Relaxed point defects in SmCeN2 (R-3m)

Each is one defect in a periodic cell, named by the atoms that it adds and removes. Nearby atoms may have rearranged, and its site needn't be the most stable one. Unless it was free, the lattice is the bulk crystal's, which may come from another functional.

O in place of one N atom (Ce14N27OSm14, net moment 10.2 μB), relaxed in r2SCAN:
56
Lattice="8.9464 -3.0991 0 -7.1571 -6.1982 0 5.3678 5.1652 -11.6963" pbc="T T T"
N 1.79 -1.034 -11.694
Sm 0.001 -2.068 -10.266
Sm 3.579 -2.065 -10.267
Sm 7.156 -2.065 -10.267
Sm 1.787 1.033 -10.267
Sm 5.368 1.033 -10.267
Sm 8.945 1.032 -10.267
Sm 12.525 1.033 -10.268
N 1.807 -3.107 -8.731
N 5.368 -3.102 -8.734
N -0.015 -0.012 -8.731
N 3.577 0.018 -8.731
N 7.158 0 -8.738
N 10.739 0 -8.733
N 5.366 3.1 -8.734
Ce -0.003 -4.134 -7.334
Ce 3.563 -4.123 -7.349
Ce 7.172 -4.124 -7.349
Ce 1.789 -1.033 -7.331
Ce 5.37 -1.034 -7.334
Ce 8.945 -1.031 -7.334
Ce 3.577 2.048 -7.349
N 1.801 -5.167 -5.848
O 5.368 -5.165 -5.848
N -0.011 -2.065 -5.848
N 3.583 -2.077 -5.848
N 7.15 -2.075 -5.848
N 1.796 1.042 -5.848
N 5.364 1.044 -5.848
Ce 1.792 -3.097 -4.362
Ce 0.001 -0.002 -4.362
Ce 3.576 0.001 -4.362
Ce 7.158 0 -4.365
Ce 3.563 -6.206 -4.348
Ce -1.773 -3.108 -4.348
Ce 5.369 -3.081 -4.348
N 1.804 -7.22 -2.965
N -3.578 -4.129 -2.963
N -0.018 -4.124 -2.965
N 3.58 -4.133 -2.962
N 7.154 -4.132 -2.963
N 5.369 -1.051 -2.965
N 1.789 -1.033 -2.958
Sm -5.367 -5.167 -1.429
Sm -1.79 -5.166 -1.43
Sm 1.789 -5.164 -1.431
Sm 5.368 -5.165 -1.429
Sm 0.001 -2.065 -1.429
Sm 3.578 -2.066 -1.429
Sm 7.159 -2.066 -1.43
N 0 -6.198 -0.003
N 3.577 -6.197 0.001
N -1.792 -3.102 0
N 1.789 -3.099 0
N 5.371 -3.097 0
N 0.002 -0.001 -0.001
